Relaxed structures: Fm-3m Ag(110) on Pmn21 Cu2HgSiS4(010)

8 cells of Ag(110) on 2 of Cu2HgSiS4(010), with [1-12] along [101]; the film is strained by +2.6% and −2.1% in the plane and +0.4% along its normal. The learned potential PET-MAD placed the film on the substrate, for up to three pairs of terminations. DFT then relaxed up to 6 Å on each side of the interface, with the rest of the substrate held and the rest of the film rigid, and the same atoms of each slab alone.

The interface (Ag64Cu32Hg16S64Si16), relaxed in r2SCAN+rVV10:
192
Lattice="6.249 7.58 0 -6.249 7.58 0 0 0 50.4" pbc="T T F"
S -0.885 5.898 7.35
S -0.885 13.478 7.35
S -0.88 1.705 7.358
S -0.88 9.285 7.358
S -4.212 7.587 7.989
S 2.037 7.587 7.989
Cu -2.955 5.772 8.116
Cu 3.294 5.772 8.116
Cu -2.951 9.397 8.122
Cu 3.298 9.397 8.122
Si -0.083 7.589 8.36
Si 6.166 7.589 8.36
Hg -0.064 3.809 8.536
Hg -0.064 11.389 8.536
S 2.499 3.794 8.752
S 2.499 11.374 8.752
Hg -3.072 7.584 10.447
Hg 3.177 7.584 10.447
S -0.523 7.581 10.484
S 5.726 7.581 10.484
Si 3.098 3.795 10.81
Si 3.098 11.375 10.81
S -1.022 3.791 10.968
S -1.022 11.371 10.968
Cu 0.001 1.874 11.667
Cu 0.004 5.706 11.664
Cu 0.001 9.454 11.667
Cu 0.004 13.286 11.664
S -3.97 5.523 11.776
S 2.279 5.523 11.776
S -3.974 9.649 11.777
S 2.275 9.649 11.777
S -0.848 1.689 13.802
S -0.848 5.891 13.802
S -0.848 9.269 13.802
S -0.848 13.471 13.802
Cu -3.117 5.671 13.898
Cu 3.132 5.671 13.898
Cu -3.117 9.489 13.898
Cu 3.132 9.489 13.898
S -4.143 7.58 14.629
S 2.106 7.58 14.629
Si -0.024 7.58 14.827
Si 6.225 7.58 14.827
Hg 0.042 3.79 15.011
Hg 0.042 11.37 15.011
S 2.578 3.79 15.08
S 2.577 11.37 15.08
S -0.547 7.58 16.908
S 5.702 7.58 16.908
Hg -3.083 7.58 16.978
Hg 3.166 7.58 16.978
Si 3.1 3.79 17.162
Si 3.1 11.37 17.162
S -1.019 3.79 17.359
S -1.019 11.37 17.359
Cu 0.008 1.881 18.09
Cu 0.008 5.699 18.09
Cu 0.008 9.461 18.09
Cu 0.008 13.279 18.09
S -3.972 5.479 18.187
S 2.277 5.479 18.187
S -3.972 9.681 18.187
S 2.277 9.681 18.187
S -0.848 1.689 20.221
S -0.848 5.891 20.221
S -0.848 9.269 20.221
S -0.848 13.471 20.221
Cu -3.117 5.671 20.318
Cu 3.132 5.671 20.318
Cu -3.117 9.489 20.318
Cu 3.132 9.489 20.318
S -4.143 7.58 21.049
S 2.106 7.58 21.049
Si -0.024 7.58 21.247
Si 6.225 7.58 21.247
Hg 0.042 3.79 21.43
Hg 0.042 11.37 21.43
S 2.578 3.79 21.5
S 2.577 11.37 21.5
S -0.547 7.58 23.328
S 5.702 7.58 23.328
Hg -3.083 7.58 23.398
Hg 3.166 7.58 23.398
Si 3.1 3.79 23.581
Si 3.1 11.37 23.581
S -1.019 3.79 23.779
S -1.019 11.37 23.779
Cu 0.008 1.881 24.509
Cu 0.008 5.699 24.509
Cu 0.008 9.461 24.509
Cu 0.008 13.279 24.509
S -3.972 5.479 24.606
S 2.277 5.479 24.606
S -3.972 9.681 24.606
S 2.277 9.681 24.606
S -0.836 1.713 26.63
S -0.83 5.91 26.636
S -0.809 9.284 26.645
Cu -3.092 5.661 26.736
Cu 3.147 5.7 26.729
Cu -3.074 9.453 26.711
Cu 3.147 9.47 26.73
S -0.834 13.471 26.666
S -4.148 7.576 27.407
S 2.146 7.585 27.508
Si -0.023 0.03 27.664
Si 0.019 7.589 27.672
Hg 0.106 3.829 27.826
S 2.643 3.766 27.844
Hg 0.018 11.381 27.91
S 2.564 11.359 27.877
Hg -2.948 7.402 29.656
S -0.476 7.523 29.749
S 5.687 7.73 29.758
Si 3.045 3.733 29.949
Hg 3.165 7.458 29.947
Si 3.048 11.337 29.959
S -1.068 3.722 30.112
Cu 0.075 9.575 30.421
S -1.074 11.462 30.352
S -3.973 9.536 30.837
Cu 0.028 13.41 30.755
S 2.011 5.347 30.857
S -3.993 5.472 30.983
S 2.252 9.655 31.014
Cu 0.032 1.985 31.386
Cu -0.143 4.66 31.93
Ag 5.278 7.539 32.965
Ag -1.789 2.782 33.097
Ag 2.153 3.785 33.14
Ag -2.45 5.677 33.081
Ag -3.244 8.526 33.101
Ag 0.545 9.483 33.139
Ag -0.266 12.297 33.122
Ag 1.27 6.641 33.162
Ag 0.553 1.859 34.364
Ag -4.886 6.623 34.422
Ag -0.232 4.702 34.531
Ag 3.701 5.705 34.474
Ag -0.995 7.582 34.49
Ag 2.923 8.491 34.483
Ag -1.766 10.424 34.519
Ag 2.143 11.373 34.494
Ag -1.793 2.823 35.947
Ag 2.127 3.771 35.929
Ag -2.57 5.688 35.932
Ag 5.276 7.577 35.899
Ag -3.362 8.516 35.908
Ag 0.578 9.466 35.945
Ag -0.196 12.319 35.934
Ag 1.358 6.622 35.962
Ag 0.566 1.886 37.332
Ag -0.213 4.723 37.374
Ag 3.705 5.679 37.367
Ag -4.903 6.633 37.36
Ag -1.003 7.574 37.376
Ag 2.918 8.519 37.378
Ag -1.786 10.412 37.382
Ag 2.13 11.37 37.381
Ag -1.775 2.835 38.801
Ag 2.131 3.783 38.801
Ag -2.556 5.678 38.801
Ag 1.35 6.625 38.801
Ag 5.255 7.573 38.801
Ag -3.337 8.52 38.801
Ag 0.568 9.468 38.801
Ag -0.213 12.31 38.801
Ag 0.567 1.888 40.23
Ag -0.214 4.73 40.23
Ag 3.692 5.678 40.23
Ag -4.9 6.625 40.23
Ag -0.995 7.573 40.23
Ag 2.911 8.52 40.23
Ag -1.776 10.415 40.23
Ag 2.13 11.363 40.23
Ag -1.777 2.834 41.728
Ag 2.129 3.782 41.728
Ag -2.558 5.677 41.728
Ag 1.348 6.624 41.728
Ag 5.253 7.572 41.728
Ag -3.339 8.519 41.728
Ag 0.567 9.467 41.728
Ag -0.215 12.309 41.728
Ag 0.564 1.888 43.061
Ag -0.217 4.73 43.061
Ag 3.689 5.678 43.061
Ag -4.904 6.625 43.061
Ag -0.998 7.573 43.061
Ag 2.908 8.52 43.061
Ag -1.779 10.415 43.061
Ag 2.126 11.363 43.061

The strained slab of Fm-3m Ag(110) alone (Ag64), relaxed in r2SCAN+rVV10:
64
Lattice="6.249 7.58 0 -6.249 7.58 0 0 0 23.04" pbc="T T F"
Ag -1.777 2.847 6.534
Ag 2.129 3.795 6.534
Ag -2.558 5.69 6.534
Ag 1.348 6.637 6.534
Ag 5.253 7.585 6.534
Ag -3.339 8.532 6.534
Ag 0.567 9.48 6.534
Ag -0.214 12.322 6.534
Ag 0.569 1.898 7.867
Ag -0.212 4.741 7.867
Ag 3.693 5.689 7.867
Ag -4.899 6.636 7.867
Ag -0.994 7.583 7.867
Ag 2.912 8.531 7.867
Ag -1.775 10.426 7.867
Ag 2.131 11.373 7.867
Ag -1.774 2.846 9.365
Ag 2.132 3.794 9.365
Ag -2.555 5.689 9.365
Ag 1.351 6.636 9.365
Ag 5.257 7.584 9.365
Ag -3.336 8.531 9.365
Ag 0.57 9.479 9.365
Ag -0.211 12.321 9.365
Ag 0.571 1.898 10.792
Ag -0.21 4.74 10.792
Ag 3.695 5.688 10.792
Ag -4.897 6.635 10.792
Ag -0.992 7.583 10.792
Ag 2.914 8.53 10.792
Ag -1.773 10.425 10.792
Ag 2.133 11.373 10.792
Ag -1.772 2.845 12.246
Ag 2.134 3.792 12.246
Ag -2.553 5.687 12.246
Ag 1.353 6.635 12.246
Ag 5.258 7.582 12.246
Ag -3.334 8.53 12.246
Ag 0.571 9.477 12.246
Ag -0.21 12.32 12.246
Ag 0.57 1.897 13.675
Ag -0.211 4.739 13.675
Ag 3.695 5.687 13.675
Ag -4.897 6.635 13.675
Ag -0.992 7.582 13.675
Ag 2.914 8.53 13.675
Ag -1.773 10.425 13.675
Ag 2.133 11.372 13.675
Ag -1.774 2.844 15.173
Ag 2.132 3.791 15.173
Ag -2.555 5.686 15.173
Ag 1.351 6.634 15.173
Ag 5.256 7.581 15.173
Ag -3.336 8.529 15.173
Ag 0.57 9.476 15.173
Ag -0.212 12.319 15.173
Ag 0.567 1.897 16.505
Ag -0.214 4.74 16.505
Ag 3.692 5.687 16.505
Ag -4.901 6.635 16.505
Ag -0.995 7.582 16.505
Ag 2.91 8.53 16.505
Ag -1.776 10.425 16.505
Ag 2.129 11.372 16.505
